Relaxed structures from a DFT study of interstitial H in amorphous In-Ga-Zn oxide (In:Ga:Zn = 2:3:1)

They can include metastable forms and reference structures, such as a clean host or a free molecule. Learned potentials proposed many of the starting structures, and made any amorphous part.

A periodic cell (Ga36In24O102Zn12), relaxed in r2SCAN:
174
Lattice="13.1329 0 0 0 13.1329 0 0 0 13.1329" pbc="T T T"
O 12.559 8.919 0.249
O 3.909 2.055 0.3
O 9.543 3.762 0.306
Ga 5.048 9.318 0.341
Ga 9.939 1.927 0.449
Ga 4.045 12.323 0.433
O 0.42 0.119 0.512
In 7.427 3.737 0.61
In 7.522 7.203 0.588
O 10.339 11.536 0.625
Ga 12.807 1.739 0.721
O 11.717 5.368 0.822
Ga 7.139 0.032 0.865
O 3.639 5.188 1.004
In 8.296 10.308 0.979
O 8.237 1.512 1.207
Zn 2.705 6.86 1.22
O 2.064 10.656 1.208
O 0.766 3.056 1.346
In 12.431 7.269 1.345
O 6.579 8.926 1.338
O 4.857 10.974 1.333
O 11.196 1.065 1.6
O 3.807 8.457 1.639
Ga 10.015 4.939 1.755
O 9.193 6.648 1.759
O 3.365 0.07 1.914
O 5.817 3.214 1.911
Ga 4.427 1.665 2.026
O 7.561 11.856 2.123
Ga 11.11 12.334 2.086
O 0.979 6.26 2.166
O 6.134 6.359 2.165
In 1.407 12.505 2.163
O 5.961 0.659 2.436
Zn 13.076 4.436 2.49
O 12.642 11.386 2.525
O 8.31 4.231 2.595
Ga 2.941 9.842 2.621
O 9.307 9.753 2.71
In 4.554 4.704 2.827
Zn 5.266 7.959 2.938
In 7.251 2.262 3.22
O 3.485 2.758 3.178
O 11.159 4.67 3.245
O 11.729 7.818 3.236
Zn 9.809 7.991 3.158
In 5.694 11.722 3.182
O 1.429 8.838 3.438
O 9.993 12.359 3.583
In 7.527 5.912 3.715
O 3.4 6.415 3.748
O 0.961 0.682 3.814
Ga 1.646 7.007 3.758
Ga 0.29 10.29 3.819
O 4.312 10.134 3.853
O 1.96 11.282 3.905
Ga 1.892 2.284 4.003
O 0.95 3.829 4.078
Ga 8.84 10.875 4.061
O 8.914 2.037 4.34
O 5.793 4.915 4.462
Zn 11.861 6.402 4.483
Ga 10.11 0.731 4.604
O 7.029 10.705 4.56
O 8.719 7.382 4.666
O 5.719 7.841 4.818
O 4.601 12.637 4.785
In 10.213 3.712 4.909
O 11.462 1.992 4.961
O 6.132 2.347 5.049
O 0.597 6.418 5.102
Ga 3.435 11.269 5.222
O 12.871 11.194 5.346
O 8.332 4.66 5.44
Ga 0.89 12.788 5.395
Ga 5.94 9.516 5.548
In 4.509 6.191 5.64
O 9.747 10.31 5.62
In 4.526 1.308 5.72
O 2.545 1.848 5.705
Ga 1.188 4.753 5.653
O 11.083 5.479 5.928
Ga 6.722 3.832 6.01
Zn 9.274 6.202 6.228
O 10.269 0.078 6.341
O 2.884 4.831 6.32
Zn 8.702 8.828 6.252
O 4.386 10.162 6.437
O 2.249 12.075 6.473
In 11.21 11.405 6.567
O 0.006 0.618 6.756
Ga 11.389 1.607 6.801
O 0.262 3.738 6.912
O 5.733 5.056 6.976
Zn 1.362 2.193 7.142
O 6.995 9.274 7.072
O 10.452 3.283 7.209
O 3.615 7.259 7.19
O 9.566 7.646 7.438
O 7.468 2.634 7.455
Ga 3.694 8.992 7.64
O 4.772 1.224 7.787
In 11.988 4.94 7.826
O 0.541 6.34 7.981
O 1.891 9.307 7.957
Zn 1.421 11.155 7.995
In 2.631 5.67 8.239
Ga 8.945 3.42 8.257
O 12.513 11.484 8.309
O 8.379 5.161 8.433
O 11.411 1.201 8.571
Ga 6.24 1.911 8.674
Ga 0.868 7.992 8.712
Ga 12.958 0.208 8.757
O 1.373 1.433 8.933
In 6.328 5.547 8.853
Ga 6.675 9.03 8.856
Ga 9.094 6.807 8.984
O 4.821 9.02 9.13
In 3.434 0.423 9.194
O 10.863 5.919 9.227
O 2.503 3.878 9.36
O 7.26 7.356 9.384
O 5.919 3.562 9.495
O 12.548 8.733 9.54
O 2.036 12.047 9.64
O 4.404 5.859 9.668
O 4.753 11.977 9.784
O 7.044 0.713 9.914
O 9.274 2.806 9.971
O 2.022 7.06 9.964
O 7.589 10.178 10.023
O 12.517 3.577 10.098
Ga 4.203 3.83 10.132
Zn 12.192 10.647 10.098
Ga 1.148 2.909 10.189
Ga 11.514 7.355 10.171
O 9.782 7.916 10.363
O 4.202 1.862 10.498
In 11.182 1.897 10.503
O 12.47 0.178 10.593
In 3.955 7.826 10.635
Ga 3.561 10.993 10.795
Ga 8.078 1.814 10.955
Ga 8.991 9.425 11.007
O 2.626 9.459 11.009
In 6.437 11.792 10.979
O 10.402 10.674 11.081
Ga 1.182 6.47 11.498
O 12.459 6.546 11.496
O 1.454 1.997 11.746
O 0.082 10.969 11.743
In 1.068 12.948 11.662
O 9.575 1.039 11.871
O 4.201 4.209 11.907
O 5.096 10.258 11.864
O 1.197 4.708 11.967
Zn 9.716 12.255 11.992
Ga 5.109 1.795 12.078
O 6.833 2.511 12.112
In 12.198 4.508 12.098
O 2.974 12.217 12.114
O 4.884 7.45 12.441
O 7.851 11.933 12.541
O 11.676 2.503 12.572
O 8.593 8.824 12.693
In 1.346 9.579 12.693
O 5.597 0.076 12.779
O 6.815 5.479 12.751
Ga 4.961 5.618 12.806
O 1.815 7.524 12.811
Zn 11.636 10.452 12.865
In 2.429 3.454 13.104

A periodic cell (Ga36HIn24O102Zn12, charge +1), relaxed in r2SCAN:
175
Lattice="13.1329 0 0 0 13.1329 0 0 0 13.1329" pbc="T T T"
O 3.898 1.981 0.279
O 9.616 3.754 0.334
Ga 5.031 9.317 0.329
Ga 9.972 1.887 0.429
O 12.484 9.044 0.376
In 7.537 7.178 0.529
Ga 3.955 12.322 0.503
O 0.452 0.017 0.593
In 7.476 3.667 0.567
O 10.279 11.545 0.623
Ga 7.096 0.011 0.821
Ga 12.828 1.632 0.819
O 3.659 5.144 0.986
O 11.837 5.289 0.998
In 8.294 10.319 1
O 8.227 1.496 1.164
Zn 2.749 6.827 1.175
In 12.626 7.263 1.226
O 6.567 8.893 1.328
O 4.847 10.952 1.293
O 0.797 2.988 1.385
O 1.992 10.621 1.379
O 11.178 1.007 1.613
O 9.263 6.661 1.653
O 3.836 8.401 1.656
Ga 10.054 4.962 1.801
O 5.862 3.224 1.881
O 3.306 0.034 2.009
Ga 4.374 1.629 2.018
O 6.187 6.338 2.135
O 7.491 11.851 2.095
Ga 11.065 12.263 2.129
O 1.048 6.252 2.23
O 5.914 0.646 2.41
Zn 0.004 4.481 2.447
In 1.308 12.378 2.399
O 8.43 4.173 2.649
Ga 2.895 9.689 2.662
O 9.319 9.787 2.739
O 12.528 11.279 2.737
In 4.603 4.706 2.809
Zn 5.436 8.019 2.872
Zn 9.862 8.014 3.048
In 7.215 2.188 3.186
O 3.502 2.798 3.155
O 11.874 8.042 3.201
In 5.625 11.698 3.167
O 11.071 4.906 3.467
O 1.441 8.814 3.512
In 7.592 5.884 3.647
O 9.906 12.381 3.585
O 0.855 0.848 3.694
Ga 1.834 2.366 3.815
Ga 1.693 6.982 3.83
Ga 12.837 9.69 3.767
O 3.402 6.294 3.86
O 4.163 10.208 3.853
O 0.914 3.896 4.058
Ga 8.806 10.875 4.117
O 8.774 1.94 4.43
O 5.849 4.958 4.446
O 1.855 11.651 4.423
Zn 11.841 6.493 4.456
O 8.873 7.253 4.51
O 6.979 10.674 4.523
Ga 10.078 0.713 4.66
O 11.394 2.083 4.792
In 9.992 3.655 4.803
O 5.776 7.896 4.775
O 4.715 12.578 4.883
O 6.051 2.412 4.979
O 0.558 6.415 5.13
Ga 3.446 11.291 5.354
Ga 1.387 0.032 5.452
O 8.3 4.707 5.505
O 12.596 10.049 5.507
O 2.453 1.688 5.601
In 4.633 6.284 5.597
Ga 5.995 9.527 5.603
In 4.528 1.289 5.655
Ga 0.976 4.718 5.694
O 9.656 10.559 5.728
Ga 6.665 3.846 5.991
Zn 9.138 6.329 6.205
O 11.198 6.059 6.281
In 11.51 11.523 6.336
O 10.445 0.158 6.357
O 4.372 10.05 6.436
O 13.083 0.325 6.559
Ga 11.694 1.791 6.611
O 2.592 4.456 6.552
Zn 8.856 9.223 6.69
O 0.025 3.506 6.823
H 11.288 6.899 6.763
O 2.551 12.255 6.878
O 5.634 5.044 6.977
O 3.457 7.165 7.049
O 10.422 3.459 7.053
O 6.985 9.3 7.154
Zn 1.882 2.692 7.263
O 7.425 2.651 7.399
O 9.449 7.682 7.516
Ga 3.614 8.887 7.599
O 4.739 1.302 7.716
O 1.857 9.239 8.039
Zn 1.427 11.114 8.041
Ga 8.932 3.429 8.148
In 12.003 4.739 8.076
O 0.513 6.224 8.054
In 2.621 5.657 8.299
O 12.58 11.503 8.308
O 11.671 1.513 8.417
O 8.316 5.145 8.457
Ga 13.005 0.245 8.594
Ga 6.227 1.887 8.633
O 1.446 1.421 8.743
Ga 0.792 7.925 8.743
In 3.414 0.239 8.948
In 6.264 5.507 8.873
Ga 6.596 8.984 8.916
Ga 9.029 6.764 9.05
O 4.743 8.89 9.079
O 2.46 3.792 9.334
O 10.811 5.899 9.281
O 7.188 7.311 9.442
O 5.88 3.522 9.476
O 12.491 8.663 9.602
O 4.333 5.832 9.659
O 9.283 2.729 9.841
O 4.71 11.882 9.772
O 2.023 11.993 9.755
O 7.025 0.683 9.852
O 1.954 7.037 10.043
O 7.544 10.146 10.026
Zn 12.181 10.649 10.032
Ga 1.129 2.747 10.125
O 12.553 3.598 10.101
Ga 4.159 3.669 10.11
Ga 11.446 7.31 10.274
O 4.171 1.727 10.423
In 11.187 1.876 10.424
O 9.714 7.878 10.423
O 12.514 0.243 10.46
In 3.917 7.814 10.663
Ga 3.465 10.975 10.817
Ga 8.073 1.782 10.881
Ga 8.953 9.429 11.008
O 10.362 10.678 11.048
In 6.373 11.743 10.985
O 2.582 9.404 11.14
Ga 1.114 6.486 11.575
O 12.367 6.492 11.628
O 1.45 1.958 11.725
O 0.004 10.979 11.72
In 1.024 12.923 11.675
O 9.585 1.051 11.82
O 5.081 10.134 11.803
O 4.19 4.11 11.873
Ga 5.08 1.716 12.016
Zn 9.667 12.262 11.971
O 6.824 2.447 12.067
O 1.192 4.744 12.096
In 12.234 4.415 12.204
O 2.87 12.068 12.229
O 4.79 7.348 12.461
O 7.817 11.933 12.508
O 11.731 2.415 12.586
O 6.831 5.423 12.729
O 8.566 8.844 12.704
O 5.534 0.013 12.761
Ga 4.968 5.52 12.76
In 1.279 9.673 12.772
Zn 11.538 10.466 12.791
O 1.525 7.54 13.001
In 2.429 3.396 13.093

A periodic cell (Ga36HIn24O102Zn12, charge +1), relaxed in HSE06:
175
Lattice="13.1329 0 0 0 13.1329 0 0 0 13.1329" pbc="T T T"
O 3.937 2.031 0.279
O 12.48 9.009 0.347
Ga 5.026 9.316 0.333
Ga 9.961 1.884 0.428
O 9.613 3.744 0.355
In 7.554 7.181 0.549
Ga 3.962 12.319 0.493
O 0.453 0.028 0.584
In 7.483 3.674 0.581
O 10.278 11.529 0.631
Ga 7.093 0.014 0.826
Ga 12.819 1.636 0.796
O 3.681 5.159 0.999
O 11.85 5.295 1
In 8.29 10.319 1.008
O 8.218 1.493 1.163
Zn 2.749 6.83 1.165
In 12.623 7.262 1.248
O 0.785 3 1.332
O 6.567 8.893 1.312
O 4.827 10.951 1.306
O 1.974 10.613 1.367
O 11.175 0.998 1.59
O 9.296 6.665 1.614
O 3.837 8.405 1.656
Ga 10.064 4.964 1.804
O 5.887 3.238 1.902
O 3.289 0.052 1.969
Ga 4.369 1.626 2.013
O 7.469 11.844 2.083
Ga 11.056 12.264 2.131
O 1.053 6.267 2.237
O 6.211 6.355 2.152
O 5.903 0.648 2.421
Zn 0.045 4.476 2.433
In 1.306 12.384 2.38
Ga 2.894 9.7 2.649
O 8.442 4.178 2.651
O 12.524 11.282 2.721
In 4.603 4.704 2.814
O 9.292 9.785 2.751
Zn 5.446 8.027 2.875
Zn 9.86 8.012 3.026
O 3.503 2.806 3.132
In 7.192 2.182 3.201
O 11.878 8.05 3.201
In 5.628 11.692 3.168
O 11.062 4.9 3.475
O 1.448 8.818 3.513
In 7.589 5.851 3.647
O 9.9 12.379 3.591
O 0.883 0.847 3.69
Ga 1.869 2.355 3.842
Ga 1.704 6.989 3.836
Ga 12.849 9.703 3.763
O 4.166 10.207 3.841
O 3.406 6.293 3.877
O 0.929 3.875 4.055
Ga 8.812 10.867 4.139
O 8.76 1.936 4.419
O 5.843 4.957 4.444
O 1.858 11.644 4.377
Zn 11.845 6.488 4.454
O 8.874 7.214 4.466
O 6.982 10.688 4.537
Ga 10.056 0.708 4.673
O 11.363 2.077 4.8
In 9.979 3.648 4.798
O 5.779 7.917 4.788
O 4.712 12.563 4.876
O 6.032 2.409 5
O 0.564 6.396 5.117
Ga 3.435 11.277 5.333
Ga 1.391 0.012 5.437
O 8.3 4.696 5.513
O 12.592 10.081 5.492
O 2.485 1.667 5.599
In 4.655 6.306 5.59
Ga 5.989 9.546 5.614
In 4.552 1.244 5.696
Ga 0.979 4.705 5.684
O 9.66 10.563 5.751
Ga 6.664 3.844 5.999
Zn 9.144 6.346 6.173
O 11.196 6.078 6.28
In 11.513 11.525 6.349
O 10.45 0.148 6.357
O 4.349 10.03 6.422
O 13.093 0.336 6.551
Ga 11.694 1.787 6.609
O 2.572 4.436 6.566
O 0.012 3.508 6.813
H 11.274 6.909 6.769
Zn 8.834 9.273 6.756
O 2.529 12.226 6.825
O 5.654 5.07 6.962
O 3.463 7.152 7.046
O 10.419 3.465 7.056
Zn 1.867 2.672 7.247
O 6.963 9.352 7.18
O 7.422 2.656 7.411
O 9.414 7.685 7.505
Ga 3.605 8.873 7.597
O 4.75 1.264 7.745
O 1.853 9.226 8.041
Zn 1.444 11.112 8.034
In 12.003 4.742 8.061
O 0.519 6.219 8.054
Ga 8.935 3.433 8.155
In 2.614 5.647 8.289
O 12.589 11.512 8.309
O 11.675 1.507 8.413
O 8.304 5.132 8.499
Ga 13.014 0.251 8.589
Ga 6.231 1.892 8.646
O 1.46 1.42 8.743
Ga 0.787 7.916 8.744
In 6.253 5.507 8.864
Ga 6.575 8.984 8.93
In 3.434 0.264 9.023
Ga 9.016 6.76 9.037
O 4.723 8.887 9.086
O 10.811 5.908 9.243
O 2.457 3.8 9.348
O 7.172 7.309 9.416
O 5.855 3.532 9.458
O 4.322 5.84 9.635
O 12.481 8.645 9.598
O 2.047 11.996 9.744
O 9.298 2.716 9.838
O 4.722 11.893 9.803
O 7.029 0.701 9.865
O 1.942 7.037 10.047
O 7.536 10.129 10.046
Zn 12.179 10.635 10.029
Ga 1.128 2.746 10.12
O 12.557 3.591 10.1
Ga 4.151 3.692 10.119
Ga 11.434 7.293 10.266
O 4.181 1.748 10.448
In 11.198 1.881 10.416
O 9.703 7.864 10.417
O 12.537 0.265 10.455
In 3.893 7.8 10.654
Ga 3.472 10.974 10.831
Ga 8.089 1.785 10.888
Ga 8.953 9.414 11.017
In 6.378 11.725 11
O 10.357 10.666 11.05
O 2.593 9.407 11.161
Ga 1.101 6.481 11.573
O 12.36 6.46 11.599
O 1.464 1.953 11.713
O 0.007 10.975 11.719
In 1.021 12.917 11.678
O 9.594 1.046 11.821
O 5.079 10.161 11.827
O 4.175 4.156 11.869
Ga 5.108 1.724 12.024
Zn 9.661 12.252 11.982
O 6.842 2.468 12.066
O 1.197 4.745 12.101
In 12.257 4.406 12.217
O 2.875 12.091 12.218
O 4.773 7.356 12.443
O 7.811 11.935 12.511
O 11.724 2.426 12.572
O 8.569 8.85 12.716
O 5.538 0.025 12.776
O 6.831 5.435 12.764
Ga 4.973 5.538 12.771
In 1.267 9.658 12.768
Zn 11.534 10.448 12.792
O 1.518 7.532 12.993
In 2.435 3.389 13.069

A periodic cell (Ga36HIn24O102Zn12, charge +1), relaxed in r2SCAN:
175
Lattice="13.1329 0 0 0 13.1329 0 0 0 13.1329" pbc="T T T"
O 3.897 2.001 0.297
O 9.608 3.724 0.28
Ga 5.033 9.299 0.377
Ga 9.996 1.857 0.478
In 7.533 7.149 0.546
Ga 3.947 12.312 0.548
In 7.46 3.654 0.56
O 12.556 9.145 0.568
O 10.337 11.486 0.663
O 0.434 13.082 0.702
Ga 7.091 0.006 0.839
O 11.802 5.386 0.829
Ga 12.82 1.593 0.908
O 3.634 5.126 1.021
In 8.297 10.288 0.993
O 8.233 1.485 1.179
Zn 2.744 6.821 1.19
In 12.603 7.288 1.24
O 4.823 10.927 1.33
O 6.575 8.871 1.352
O 0.82 2.939 1.477
O 1.949 10.597 1.515
O 9.29 6.673 1.636
O 11.182 0.938 1.698
Ga 10.044 4.944 1.711
O 3.825 8.39 1.719
O 5.844 3.197 1.896
O 3.299 0.04 2.038
Ga 4.4 1.633 2.034
O 6.181 6.318 2.144
O 7.469 11.812 2.077
O 1.014 6.251 2.229
Ga 11.084 12.155 2.209
O 5.94 0.643 2.421
Zn 13.074 4.452 2.44
O 8.371 4.21 2.538
In 1.314 12.343 2.533
Ga 2.921 9.677 2.749
O 9.341 9.786 2.728
In 4.607 4.683 2.83
Zn 5.449 7.975 2.906
Zn 9.848 8.005 3.053
O 12.481 11.214 3.144
In 7.266 2.218 3.199
O 11.168 4.759 3.243
In 5.644 11.719 3.201
O 3.548 2.748 3.251
O 11.872 8.019 3.294
O 9.838 12.391 3.57
In 7.589 5.84 3.666
O 1.49 8.796 3.66
O 0.883 0.844 3.771
Ga 1.831 2.387 3.831
Ga 1.714 6.938 3.817
O 3.411 6.258 3.86
O 4.173 10.271 3.915
Ga 12.88 9.532 3.998
O 0.966 3.947 4.056
Ga 8.844 10.858 4.128
O 8.908 2.049 4.356
Zn 11.845 6.405 4.41
O 5.839 4.936 4.465
O 8.797 7.306 4.495
Ga 10.106 0.731 4.612
O 7.026 10.697 4.561
O 1.819 11.642 4.59
O 5.713 7.907 4.811
O 11.463 2.03 4.925
In 10.189 3.73 4.91
O 4.699 12.665 4.881
O 6.145 2.39 5.02
O 0.56 6.452 5.128
Ga 3.485 11.366 5.422
O 8.334 4.687 5.471
Ga 1.393 0.097 5.553
In 4.514 1.388 5.65
In 4.606 6.229 5.636
Ga 6.013 9.533 5.609
O 9.856 10.415 5.644
O 2.423 1.768 5.684
Ga 1.047 4.759 5.687
O 11.046 5.53 5.878
O 12.685 9.555 5.941
Ga 6.739 3.845 6.023
Zn 9.249 6.327 6.124
O 10.376 0.028 6.309
In 11.577 11.441 6.441
O 4.441 10.143 6.488
O 13.021 0.186 6.602
O 2.678 4.607 6.561
Zn 8.919 9.135 6.609
Ga 11.482 1.602 6.733
O 0.147 3.652 6.903
O 5.714 5.069 6.985
O 3.449 7.242 7.013
O 2.609 12.356 6.973
O 7.068 9.322 7.125
O 10.4 3.285 7.171
Zn 1.923 2.817 7.36
O 7.426 2.66 7.472
O 9.495 7.61 7.48
Ga 0.195 8.399 7.456
Ga 3.603 8.948 7.571
O 4.723 1.366 7.724
In 11.893 4.917 7.739
O 0.393 6.558 7.814
O 1.811 9.301 7.876
Zn 1.506 11.169 8.12
Ga 8.928 3.407 8.263
In 2.455 5.861 8.273
O 12.623 11.485 8.359
O 11.592 1.333 8.508
O 8.298 5.106 8.596
Ga 13.035 0.217 8.689
Ga 6.194 1.933 8.68
O 1.42 1.447 8.78
In 6.239 5.534 8.901
Ga 6.63 9.011 8.873
In 3.416 0.276 8.953
Ga 9.04 6.744 9.034
O 4.76 8.945 9.043
O 12.393 8.765 9.094
O 10.84 5.856 9.186
O 2.355 3.895 9.318
O 7.194 7.341 9.435
O 5.798 3.569 9.503
O 4.273 5.923 9.627
O 4.692 11.913 9.84
O 2.033 12.033 9.82
O 6.975 0.696 9.889
O 9.274 2.697 9.942
Ga 11.583 7.353 9.947
H 1.571 7.966 9.877
O 7.561 10.141 10.033
Zn 12.193 10.547 10.021
Ga 4.069 3.742 10.094
O 1.947 7.088 10.09
Ga 1.093 2.757 10.173
O 12.505 3.526 10.198
O 9.82 7.885 10.327
O 4.107 1.776 10.431
In 11.179 1.84 10.504
O 12.537 0.224 10.55
In 4.058 7.877 10.686
Ga 3.445 10.974 10.838
Ga 8.065 1.729 10.944
Ga 8.982 9.366 10.98
In 6.378 11.709 11.006
O 2.569 9.376 11.095
O 10.379 10.635 11.077
O 12.391 6.603 11.425
Ga 1.081 6.499 11.637
O 0.022 10.9 11.698
O 1.466 1.943 11.764
O 5.065 10.064 11.813
In 1.012 12.905 11.763
O 9.59 0.999 11.874
O 4.087 4.176 11.858
Ga 5.044 1.698 12.008
Zn 9.692 12.216 12.02
O 6.788 2.417 12.091
In 12.157 4.452 12.115
O 1.146 4.759 12.125
O 2.801 11.928 12.335
O 4.764 7.345 12.528
O 7.819 11.929 12.523
O 11.743 2.396 12.692
O 6.795 5.411 12.725
O 8.545 8.812 12.677
Ga 4.937 5.506 12.793
In 1.336 9.714 12.833
Zn 11.545 10.386 12.763
O 5.496 13.12 12.769
O 1.522 7.573 13.029
In 2.392 3.396 13.118

A periodic cell (Ga36HIn24O102Zn12, charge +1), relaxed in HSE06:
175
Lattice="13.1329 0 0 0 13.1329 0 0 0 13.1329" pbc="T T T"
O 3.93 2.042 0.296
O 9.601 3.709 0.291
Ga 5.03 9.298 0.379
Ga 9.989 1.849 0.478
O 12.55 9.096 0.519
Ga 3.955 12.306 0.543
In 7.465 3.654 0.57
In 7.548 7.146 0.557
O 10.336 11.473 0.677
O 0.44 13.091 0.7
Ga 7.088 0.007 0.846
O 11.812 5.385 0.82
Ga 12.813 1.592 0.897
O 3.657 5.135 1.027
In 8.291 10.286 1.007
O 8.226 1.477 1.178
Zn 2.747 6.821 1.176
In 12.603 7.274 1.25
O 6.577 8.867 1.335
O 4.811 10.924 1.341
O 0.803 2.952 1.426
O 1.936 10.592 1.503
O 9.322 6.673 1.586
O 11.179 0.926 1.686
Ga 10.054 4.941 1.7
O 3.827 8.393 1.718
O 5.867 3.205 1.916
O 3.292 0.052 2.01
Ga 4.399 1.632 2.028
O 7.45 11.807 2.071
O 1.019 6.261 2.23
O 6.2 6.33 2.153
Ga 11.078 12.157 2.218
O 5.933 0.644 2.433
Zn 13.095 4.438 2.439
O 8.388 4.212 2.534
In 1.32 12.35 2.52
Ga 2.921 9.684 2.736
O 9.319 9.787 2.747
In 4.605 4.681 2.832
Zn 5.463 7.981 2.906
Zn 9.845 8 3.019
O 12.481 11.209 3.126
In 7.245 2.211 3.211
O 3.548 2.761 3.22
O 11.173 4.743 3.231
In 5.646 11.715 3.203
O 11.875 8.023 3.285
O 9.843 12.385 3.592
In 7.583 5.802 3.656
O 1.493 8.8 3.656
O 0.914 0.845 3.77
Ga 1.723 6.945 3.816
Ga 1.869 2.377 3.867
O 3.412 6.257 3.874
O 4.169 10.28 3.902
Ga 12.884 9.536 3.995
O 0.984 3.926 4.056
Ga 8.853 10.852 4.156
O 8.888 2.043 4.348
Zn 11.854 6.386 4.382
O 8.794 7.26 4.431
O 5.829 4.942 4.46
Ga 10.079 0.729 4.633
O 7.031 10.711 4.575
O 1.824 11.645 4.567
O 5.717 7.935 4.82
O 11.427 2.03 4.939
In 10.173 3.73 4.9
O 4.706 12.651 4.883
O 6.121 2.398 5.035
O 0.561 6.434 5.105
Ga 3.479 11.36 5.409
Ga 1.397 0.088 5.548
O 8.33 4.676 5.471
In 4.631 6.26 5.626
Ga 6.014 9.554 5.626
In 4.54 1.346 5.693
O 2.454 1.753 5.688
Ga 1.058 4.755 5.675
O 9.856 10.438 5.685
O 11.025 5.533 5.851
O 12.684 9.574 5.938
Ga 6.737 3.847 6.031
Zn 9.242 6.357 6.081
O 10.368 0.032 6.325
O 4.42 10.13 6.477
In 11.588 11.461 6.455
O 13.017 0.173 6.588
O 2.665 4.597 6.577
Ga 11.454 1.61 6.744
Zn 8.908 9.209 6.703
O 0.139 3.673 6.894
O 5.738 5.104 6.969
O 3.459 7.234 7.013
O 2.609 12.351 6.952
O 10.393 3.295 7.174
O 7.046 9.382 7.159
Zn 1.908 2.819 7.357
O 7.423 2.673 7.486
O 9.431 7.613 7.467
Ga 0.193 8.412 7.461
Ga 3.597 8.939 7.571
O 4.742 1.326 7.749
In 11.887 4.949 7.688
O 0.399 6.573 7.79
O 1.809 9.301 7.874
Zn 1.52 11.175 8.113
Ga 8.931 3.415 8.276
In 2.452 5.858 8.262
O 12.63 11.495 8.363
O 11.607 1.339 8.51
Ga 13.043 0.224 8.685
Ga 6.201 1.936 8.694
O 8.283 5.093 8.654
O 1.431 1.441 8.774
In 6.223 5.533 8.895
Ga 6.607 9.012 8.893
In 3.431 0.275 8.986
Ga 9.022 6.741 9.024
O 10.838 5.876 9.129
O 12.381 8.76 9.095
O 4.739 8.946 9.056
O 2.349 3.893 9.325
O 7.172 7.338 9.415
O 5.765 3.577 9.479
O 4.26 5.937 9.608
O 2.056 12.03 9.814
O 6.983 0.712 9.9
O 9.29 2.679 9.94
Ga 11.571 7.342 9.941
H 1.553 7.954 9.859
O 4.705 11.916 9.865
Zn 12.193 10.547 10.024
Ga 4.054 3.74 10.102
O 1.931 7.085 10.082
O 7.556 10.126 10.055
Ga 1.096 2.743 10.173
O 12.514 3.502 10.232
O 9.807 7.874 10.319
O 4.118 1.779 10.445
O 12.562 0.238 10.546
In 11.189 1.835 10.507
In 4.029 7.857 10.677
Ga 3.453 10.972 10.852
Ga 8.079 1.731 10.951
Ga 8.985 9.354 10.994
In 6.379 11.689 11.024
O 2.58 9.375 11.116
O 10.377 10.626 11.082
O 12.389 6.567 11.393
Ga 1.07 6.492 11.629
O 0.028 10.902 11.706
O 1.486 1.935 11.758
O 5.065 10.091 11.834
In 1.016 12.902 11.769
O 9.596 0.989 11.875
O 4.074 4.21 11.851
Ga 5.065 1.7 12.013
Zn 9.681 12.203 12.036
O 6.801 2.432 12.089
In 12.19 4.43 12.132
O 1.157 4.762 12.134
O 2.81 11.95 12.327
O 4.755 7.35 12.508
O 7.81 11.924 12.529
O 11.732 2.39 12.691
O 8.55 8.818 12.692
O 6.796 5.416 12.754
Ga 4.942 5.518 12.794
In 1.323 9.696 12.83
Zn 11.546 10.383 12.772
O 5.502 13.131 12.786
O 1.524 7.563 13.014
In 2.398 3.39 13.105
